Relaxed structures: amorphous Ge50As19Se31

A learned potential made each cell by melting and quenching, and DFT then relaxed it at 0 K.

A cell of the glass, with its volume free (As18Ge48Se30), relaxed in r2SCAN+rVV10:
96
Lattice="13.4088 0 0 0 13.4088 0 0 0 13.4088" pbc="T T T"
Ge 9.61 3.718 0.237
As 3.939 7.324 0.421
Se 0.349 3.251 0.514
Ge 4.987 9.626 0.489
Ge 9.919 6.196 0.603
Se 12.349 9.85 0.605
Ge 11.579 2.348 0.929
As 1.453 7.36 1.042
Ge 8.277 8.088 1.221
Ge 3.513 1.536 1.267
Se 8.025 2.473 1.48
Se 5.464 0.084 1.677
As 4.592 3.782 2.104
As 9.497 12.258 2.091
Ge 12.041 12.687 2.209
Se 6.909 6.475 2.412
Se 11.348 6.296 2.526
Ge 11.49 8.686 2.647
As 2.034 9.168 2.633
Ge 9.352 9.89 2.697
Se 5.622 10.27 2.745
Se 2.048 0.368 2.886
Se 2.687 5.103 2.916
Se 11.62 1.646 3.332
Ge 0.64 2.533 3.465
Ge 5.63 8.056 3.63
Ge 3.268 7.329 3.8
Ge 0.009 9.261 4.049
Se 12.907 11.638 4.469
Se 7.161 2.907 4.658
Se 7.477 12.323 4.939
Ge 9.12 10.602 5.046
Se 13.027 5.05 5.132
Ge 8.15 5.006 5.281
Ge 2.482 12.807 5.251
Se 4.687 0.347 5.651
As 1.292 1.642 5.849
Se 10.372 7.357 5.923
As 3.166 3.184 5.995
Ge 6.375 8.177 5.956
Ge 11.117 11.615 6.147
As 2.736 7.342 6.201
Ge 0.583 8.517 6.349
Ge 8.412 1.709 6.386
Ge 1.693 5.137 6.374
Ge 8.627 8.856 6.592
Se 5.85 5.912 6.684
Ge 5.907 12.002 6.726
Ge 10.874 0.616 6.859
As 4.765 9.771 6.912
Ge 11.896 3.869 6.965
Se 9.46 3.916 7.247
Se 1.189 10.708 7.333
Ge 13.025 1.688 7.659
Ge 11.97 7.848 7.661
Ge 6.582 1.728 8.186
Ge 4.077 2.512 8.215
Ge 11.289 10.193 8.213
Se 8.913 10.055 8.634
Ge 12.149 5.545 8.725
Se 1.27 5.758 8.732
Se 6.326 12.815 8.91
Ge 5.059 6.541 8.992
Se 10.106 0.107 9.143
As 5.713 9.044 9.081
Se 2.789 0.781 9.285
Ge 3.414 4.617 9.479
Ge 1.706 10.3 9.603
As 13.05 2.855 9.878
Se 8.705 6.802 9.859
Ge 7.277 2.901 10.294
Ge 6.847 5.354 10.261
Se 0.083 8.578 10.502
Ge 10.485 5.368 10.55
Ge 3.952 9.736 10.594
Ge 12.083 10.613 10.582
Ge 11.233 1.493 10.752
As 0.661 12.128 10.909
Ge 1.709 2.089 11.035
Ge 9.536 3.195 11.244
As 3.339 7.555 11.483
As 5.442 2.026 11.718
As 2.549 4.407 11.735
Se 8.034 12.957 11.945
As 4.211 11.456 12.322
Se 11.643 6.394 12.361
As 10.497 9.968 12.427
Ge 1.465 8.795 12.514
Se 6.412 5.691 12.58
Ge 11.978 0.363 12.849
Se 7.101 9.207 12.841
Ge 4.728 4.015 12.977
As 1.782 11.252 12.977
Ge 9.992 12.276 13.142
Ge 1.212 0.965 13.244
Ge 6.856 1.028 13.394

A cell of the glass, with its volume free (As20Ge52Se32), relaxed in r2SCAN+rVV10:
104
Lattice="13.8129 0 0 0 13.8129 0 0 0 13.8129" pbc="T T T"
As 6.659 0.921 0.191
Ge 4.391 3.589 0.213
Ge 12.506 10.277 0.362
Ge 7.689 7.73 0.483
As 10.187 13.165 0.591
Ge 2.912 1.737 0.996
Ge 8.296 2.755 0.993
Ge 11.73 4.524 1.125
Se 3.973 8.804 1.072
Ge 11.882 8.094 1.344
Ge 6.893 11.381 1.291
Ge 1.583 11.644 1.568
As 1.392 6.014 1.77
Ge 5.016 0.837 2.014
Se 6.242 4.098 1.955
Ge 6.175 9.053 1.974
Ge 12.346 13.692 1.952
Ge 9.591 7.332 2.086
As 9.286 11.404 2.104
As 9.734 4.955 2.435
Ge 13.77 4.229 2.511
Se 13.045 11.332 2.486
Ge 2.241 9.519 2.633
Se 5.116 12.368 2.641
Ge 0.206 7.935 2.717
Ge 1.628 2.444 2.945
As 8.887 1.454 3.31
As 11.171 2.3 3.259
As 3.388 5.966 3.334
Ge 5.578 2.534 3.757
Ge 9.271 12.906 4.05
As 0.82 0.482 4.164
Ge 3.321 3.671 4.275
Ge 9.08 8.322 4.302
Ge 6.641 8.8 4.489
Se 10.95 9.782 4.655
Ge 10.43 4.268 4.798
Se 13.037 4.838 4.777
Se 6.342 6.369 4.9
Se 2.953 9.417 4.891
Ge 12.369 1.164 5.017
As 7.718 2.579 5.142
Ge 0.007 7.149 5.078
Se 11.359 12.855 5.26
Ge 5.592 10.962 5.471
Ge 2.526 6.99 5.569
Se 7.932 12.271 5.903
Se 9.748 6.802 6.095
Ge 2.187 0.947 6.245
Ge 11.735 8.168 6.233
As 2.342 3.488 6.512
Se 4.257 13.61 6.464
Ge 7.724 0.844 7.001
Se 12.009 2.43 7.026
Ge 5.647 6.376 7.178
As 4.245 8.364 7.564
Se 0.724 9.638 7.675
Se 0.636 13.578 7.751
As 10.167 1.055 7.857
Ge 4.217 4.39 7.883
As 5.677 10.371 8.013
Ge 3.762 11.931 8.223
As 5.961 2.686 8.371
Ge 11.749 9.483 8.456
Se 11.62 11.868 8.64
As 7.557 6.422 8.801
Se 0.978 5.892 8.984
Ge 1.441 11.595 9.139
Se 9.271 9.463 9.192
Ge 0.793 1.8 9.263
Ge 9.596 2.757 9.556
Ge 7.512 4.114 9.631
Ge 0.846 8.196 9.579
Ge 4.101 7.431 9.806
As 3.089 5.178 9.964
Se 11.276 4.436 10.057
Ge 5.841 1.18 10.283
Ge 9.818 11.642 10.297
Ge 4.153 13.289 10.27
Se 12.542 1.039 10.447
Ge 7.84 13.436 10.371
Se 12.488 8.435 10.526
As 6.429 7.646 10.651
Se 2.635 8.891 10.987
Se 2.376 0.919 11.067
Ge 9.15 7.887 11.115
Se 9.264 1.289 11.478
Ge 12.482 3.131 11.659
Ge 13.418 12.745 11.781
As 7.616 4.09 12.138
Se 4.656 11.816 12.119
Ge 5.763 2.486 12.355
Se 0.8 3.77 12.508
Ge 6.437 6.171 12.645
As 11.208 11.74 12.687
Ge 6.886 12.547 12.786
Ge 0.834 6.249 12.931
Se 8.767 9.44 12.956
Se 4.136 5.861 13.367
Se 12.048 6.401 13.373
Se 0.942 10.197 13.399
Se 11.059 2.76 13.521
Ge 2.282 13.455 13.503
Se 13.708 0.43 13.75

A cell of the glass, with its volume free (As18Ge48Se30), relaxed in r2SCAN+rVV10:
96
Lattice="13.362 0 0 0 13.362 0 0 0 13.362" pbc="T T T"
Se 9.521 6.72 0.026
Ge 10.322 3.222 0.052
Ge 12.382 4.726 0.106
As 10.805 12.537 0.35
Ge 8.362 4.657 0.584
As 3.715 1.043 0.666
Se 6.461 11.155 0.676
Ge 2.616 10.414 0.794
Se 5.735 7.556 1.057
Se 7.531 0.964 1.288
As 11.279 1.386 1.362
As 2.174 2.518 1.918
Se 12.218 9.322 1.853
Ge 3.578 4.578 2.095
Ge 2.935 12.488 2.063
Ge 1.298 8.832 2.27
Se 12.827 5.436 2.36
Ge 11.921 11.698 2.435
As 0.578 13.236 2.402
Ge 5.438 1.26 2.476
Ge 1.767 6.347 2.807
Ge 9.308 1.16 2.856
Ge 7.47 4.496 2.873
Se 8.664 8.613 2.874
Ge 4.406 8.625 3.048
Ge 5.901 10.795 3.01
As 5.306 3.558 3.589
Ge 11.071 7.797 3.635
Ge 9.969 12.348 3.932
As 4.559 12.703 3.896
As 9.334 3.358 4.008
Ge 7.502 6.747 3.992
Ge 8.098 10.658 4.177
Se 1.814 10.045 4.355
Se 12.348 2.34 4.627
Ge 0.633 0.589 4.763
Se 5.414 7.386 4.896
As 2.831 1.692 5.243
Ge 1.443 6.155 5.333
Se 7.039 0.556 5.423
Se 11.099 9.504 5.48
As 12.362 5.978 5.77
Se 8.832 6.107 5.938
Ge 13.327 10.238 5.861
Ge 8.093 2.675 6.011
Ge 10.793 12.878 6.189
Ge 2.003 3.874 6.276
Ge 12.856 3.672 6.562
Ge 7.62 10.236 6.559
As 13.17 12.57 6.648
Ge 6.692 4.689 6.839
As 2.491 7.764 6.966
Ge 9.727 1.439 7.322
Ge 8.408 8.031 7.395
As 5.136 11.128 7.42
Ge 3.035 0.795 7.512
Ge 6.387 13.27 7.679
As 9.417 11.484 7.782
Ge 12.369 7.152 7.945
As 0.63 9.023 7.908
Se 3.463 4.385 8.08
As 2.873 11.818 8.123
Se 6.231 7.515 8.263
Se 5.045 1.729 8.434
Se 11.373 2.864 8.424
Se 1.115 1.638 8.655
As 8.49 0.04 9.003
Ge 2.439 6.372 9.034
Ge 10.253 7.814 9.051
Se 7.562 4.193 9.154
Se 13.349 5.519 9.563
Ge 6.352 10.464 9.61
Ge 10.454 10.196 9.73
Ge 10.001 4.473 9.942
Se 11.992 12.094 9.97
Ge 6.743 6.277 10.312
Ge 3.248 12.481 10.491
Ge 2.185 1.429 10.743
Ge 1.444 8.903 10.779
Ge 4.281 6.399 11.006
Se 4.633 8.932 11.027
Se 5.52 12.345 11.05
Ge 8.869 7.492 11.173
Se 9.757 2.407 11.282
Se 2.691 3.693 11.531
Se 12.378 8.741 11.567
Se 8.935 9.904 11.595
Se 0.01 1.423 11.89
Ge 13.111 6.522 11.896
As 1.666 11.165 12.015
Ge 12.809 12.371 12.224
Se 6.527 4.04 12.591
Se 1.899 7.162 12.725
Ge 1.038 3.258 13.251
Ge 4.842 9.573 13.345
Ge 4.67 5.492 13.358

A cell of the glass, with its volume free (As20Ge52Se32), relaxed in r2SCAN+rVV10:
104
Lattice="13.8665 0 0 0 13.8665 0 0 0 13.8665" pbc="T T T"
Se 4.585 6.624 0.023
Ge 8.623 0.823 0.059
Se 12.045 2.377 0.674
Ge 10.747 7.494 0.67
Ge 5.003 12.771 0.667
Ge 8.321 7.733 0.932
Ge 11.545 9.813 0.95
Ge 9.634 11.366 0.949
Se 1.95 2.435 1.11
Se 6.643 3.772 1.543
Se 0.039 5.599 1.517
Ge 0.919 8.858 1.506
Ge 1.721 11.272 1.47
Ge 5.296 1.793 1.809
Ge 13.776 3.191 1.993
As 5.576 9.841 1.956
Se 6.909 13.81 1.959
Ge 7.976 9.889 2.192
Ge 5.08 7.301 2.391
Se 10.453 13.064 2.382
Ge 11.804 6.182 2.512
Se 0.379 13.075 2.563
Ge 3.669 12.137 2.733
Se 2.699 7.973 3.112
Ge 12.826 10.106 3.128
Ge 3.179 2.265 3.155
Se 9.619 2.501 3.675
Ge 7.6 3.748 3.732
As 3.632 4.634 3.709
Ge 2.289 13.813 3.873
Ge 11.238 4.219 3.998
Ge 1.383 5.922 3.985
Se 7.874 6.097 4.089
Se 11.752 8.045 4.202
As 4.925 10.655 4.187
Ge 10.902 11.5 4.154
Se 13.283 2.994 4.321
Ge 8.627 10.436 4.553
As 6.831 12.08 4.987
Se 6.374 2.464 5.317
As 11.948 13.37 5.415
As 0.849 10.164 5.648
Ge 4.514 3.931 5.87
Se 5.252 7.823 6.144
Se 11.119 5.166 6.174
Ge 9.023 6.446 6.195
As 2.061 13.668 6.314
Ge 12.768 8.836 6.384
Ge 8.745 8.965 6.559
Ge 0.01 12.299 6.563
As 1.608 6.524 6.671
As 2.616 2.764 6.945
Ge 6.113 11.265 7.219
Ge 5.511 5.667 7.357
Ge 3.73 12.09 7.495
Ge 10.67 13.598 7.497
Ge 10.831 9.931 7.616
Ge 3.335 7.93 7.718
Ge 2.247 10.125 7.74
As 8.196 0.278 7.833
As 7.813 5.03 7.838
As 13.34 6.881 7.803
Ge 9.803 3.036 7.935
Ge 6.644 8.94 8.009
Se 11.983 1.643 8.341
Ge 2.367 4.856 8.261
Se 5.628 2.742 8.882
Ge 3.488 1.674 8.984
As 7.575 12.075 9.048
As 13.59 12.574 9.058
As 11.198 11.975 9.249
As 4.192 6.225 9.336
Se 10.887 8.506 9.55
Se 10.742 4.759 9.583
Ge 13.266 8.415 9.733
Ge 0.756 10.428 9.651
As 3.535 13.178 9.715
Se 0.677 4.389 9.838
As 8.728 6.182 9.84
As 8.764 1.545 9.869
Ge 11.053 0.759 10.578
Se 4.196 9.578 10.612
Ge 5.908 13.137 10.573
Ge 2.136 2.716 10.773
Ge 5.853 3.164 11.229
Ge 11.176 3.169 11.498
Ge 7.64 4.825 11.616
Ge 2.107 10.084 11.744
Ge 7.072 1.105 11.821
Se 0.591 1.416 11.952
Se 3.757 3.964 12.083
Ge 13.29 8.148 12.157
Se 7.593 8.61 12.463
Se 11.591 6.511 12.562
Ge 13.379 3.571 12.733
Se 12.404 10.34 12.653
Se 6.182 11.774 12.653
Se 9.479 12.591 12.804
Ge 5.151 9.447 12.908
Se 9.352 3.843 12.96
As 1.678 8.023 13.058
Se 2.322 12.05 13.123
Ge 6.853 6.389 13.37
Se 4.418 1.028 13.55

A cell of the glass, with its volume free (As18Ge48Se30), relaxed in r2SCAN+rVV10:
96
Lattice="13.3746 0 0 0 13.3746 0 0 0 13.3746" pbc="T T T"
Ge 9.948 0.031 0.047
Ge 2.65 3.835 0.114
Ge 12.887 1.891 0.18
As 4.286 5.672 0.458
Se 10.583 2.448 0.649
Ge 6.23 2.158 0.728
Se 8.339 4.904 0.877
Se 3.794 1.783 0.977
Ge 9.532 7.875 1.025
Se 9.904 10.262 0.97
Se 1.121 7.342 1.063
As 12.777 12.957 1.236
Se 0.697 3.627 1.57
Ge 1.958 12.428 1.585
Ge 3.129 8.456 1.822
Se 11.315 6.691 2.149
Ge 7.41 12.17 2.139
Se 7.556 7.678 2.482
Ge 13.162 8.707 2.565
Ge 11.595 10.786 2.721
Ge 4.856 5.178 2.844
Ge 10.245 0.887 2.928
Se 5.076 12.473 2.949
As 7.489 1.988 2.961
Ge 7.242 4.499 3.021
Se 1.925 10.311 2.959
Ge 3.845 2.948 3.275
Ge 7.857 9.984 3.311
Se 1.972 0.364 3.842
Se 11.655 2.566 3.96
Ge 1.424 2.876 3.976
Ge 4.164 7.356 4.017
Ge 5.412 1.174 4.111
Ge 9.934 6.871 4.188
As 9.995 9.408 4.428
Se 2.069 6.164 4.658
Ge 0.396 7.842 4.852
Se 9.207 13.022 5.196
Ge 8.011 5.034 5.358
Se 6.504 10.166 5.359
As 12.714 11.155 5.43
Ge 0.5 13.289 5.671
Se 12.035 6.445 5.803
Ge 12.654 2.016 6.107
Se 5.705 4.424 6.112
Se 9.562 3.636 6.445
Ge 8.475 9.395 6.384
As 5.639 0.546 6.533
As 1.017 9.634 6.49
As 4.031 11.983 6.599
Ge 10.798 12.095 6.727
Se 2.715 3.609 6.929
Ge 8.007 7.009 6.921
Ge 8.735 1.343 7.145
Se 4.138 7.956 7.297
As 2.029 13.303 7.62
Ge 0.196 5.722 7.688
Ge 5.725 6.219 7.698
Ge 3.803 1.681 7.755
Se 11.253 0.866 7.861
Ge 0.598 3.047 8.053
As 9.439 10.704 8.237
Ge 0.039 8.373 8.381
As 9.761 6.856 8.642
Ge 11.051 8.968 8.924
Ge 4.557 11.52 9.007
As 6.897 12.279 9.187
Ge 11.655 5.397 9.342
Ge 4.622 9.085 9.384
Se 7.883 2.802 9.504
Ge 2.189 11.913 9.696
Se 4.929 5.428 9.785
Se 4.225 1.756 10.165
Ge 1.102 9.672 10.203
Ge 6.479 1.048 10.356
Ge 8.302 6.839 10.571
Ge 6.771 8.797 10.624
Ge 6.996 4.71 10.729
Ge 13.371 2.146 10.941
As 2.948 8.189 10.92
Se 10.884 3.834 10.987
As 7.895 10.989 11.048
Se 10.997 13.124 11.157
Se 1.776 3.913 11.307
As 10.809 9.582 11.318
Se 1.52 13.319 11.547
As 12.073 5.824 11.795
Ge 10.138 7.317 12.072
As 13.099 9.707 12.253
Ge 12.87 12.156 12.3
As 7.333 0.604 12.605
Se 4.271 11.588 12.67
Se 6.199 8.295 12.886
Ge 3.963 9.219 12.933
Ge 6.302 4.411 13.101
Ge 6.635 11.617 13.134

A cell of the glass, with its volume free (As20Ge52Se32), relaxed in r2SCAN+rVV10:
104
Lattice="13.8398 0 0 0 13.8398 0 0 0 13.8398" pbc="T T T"
Ge 11.068 4.935 0.035
Se 3.942 5.115 0.166
Se 8.62 2.007 0.418
Ge 0.97 7.924 0.359
As 6.214 10.871 0.352
Se 1.567 12.717 0.406
Se 0.661 2.768 0.526
As 7.062 6.029 0.458
Ge 6.318 3.55 0.639
Ge 11.094 2.469 0.653
Se 4.643 0.783 0.843
Ge 2.946 9.376 0.864
As 8.926 8.967 1.38
Ge 4.883 12.383 1.808
Ge 11.138 8.099 1.919
As 2.594 11.45 2.149
Se 0.6 6.563 2.318
Se 4.353 8.238 2.347
Se 10.431 5.808 2.402
Ge 3.513 4.796 2.492
As 8.15 6.825 2.48
Ge 1.567 3.228 2.666
Se 8.315 12.816 2.842
Se 13.226 10.884 3.062
Se 5.665 3.711 3.169
Se 2.673 1.101 3.312
Ge 8.664 10.451 3.357
Ge 2.69 6.922 3.562
As 13.257 3.584 3.899
Ge 6.106 12.975 3.947
Ge 12.043 9.051 4.003
Ge 10.724 0.485 4.072
Ge 5.023 1.561 4.167
Se 6.502 9.764 4.163
Se 9.385 2.589 4.481
Ge 1.098 11.316 4.822
Ge 1.237 0.102 5.039
Se 5.788 6.435 5.117
As 13.014 1.521 5.179
As 1.761 8.673 5.236
As 10.203 10.131 5.263
Se 2.505 4.93 5.459
Ge 0.095 5.157 5.741
Ge 13.371 7.724 5.72
Se 9.349 7.889 5.796
Ge 6.928 8.298 6.003
Se 10.21 13.407 6.35
Ge 6.35 12.191 6.409
Se 13.146 11.627 6.525
Ge 9.009 1.587 6.6
Ge 4.747 2.025 6.612
Se 3.778 12.115 6.779
Ge 4.069 6.272 6.851
Ge 2.759 0.559 6.974
Ge 6.752 0.724 7.202
Ge 2.862 8.467 7.46
Se 10.747 5.006 7.643
Ge 12.899 1.976 7.662
Ge 4.87 4.131 7.891
Se 0.373 4.048 7.972
Se 7.231 4.524 8.009
As 12.618 8.215 8.033
Ge 10.117 8.266 8.248
Ge 10.503 2.74 8.327
As 6.024 8.558 8.264
Se 9.544 10.68 8.407
Ge 0.495 11.8 8.569
As 0.951 0.464 8.695
Se 1.659 6.945 8.943
Ge 2.964 10.791 8.882
Ge 12.601 5.85 9.019
Ge 7.004 6.463 9.386
Ge 7.525 10.107 9.474
Ge 7.051 0.382 9.574
Se 12.304 12.177 9.856
As 6.026 11.95 10.067
As 9.398 13.751 10.068
Ge 4.423 3.71 10.253
Ge 9.256 6.939 10.501
Ge 1.972 3.396 10.585
Ge 10.083 2.156 10.734
As 3.545 13.456 10.827
Se 5.146 5.929 10.974
Ge 2.769 7.665 10.955
As 1.488 0.981 11.053
Ge 6.22 2.213 11.098
Ge 10.305 10.652 11.432
Se 8.072 8.929 11.522
Se 1.057 10.317 11.491
Se 11.88 8.03 11.643
Ge 12.526 5.633 11.705
Ge 8.296 3.12 12.136
Ge 13.349 12.314 12.135
Se 11.961 1.877 12.158
As 1.064 6.31 12.341
Ge 6.867 12.365 12.35
As 9.244 12.851 12.35
Ge 2.77 11.719 12.378
Ge 5.31 0.437 12.478
As 8.862 5.458 12.738
As 4.399 9.948 12.813
Ge 2.034 4.123 12.945
Se 11.665 10.99 13.71
Ge 12.519 8.75 13.807
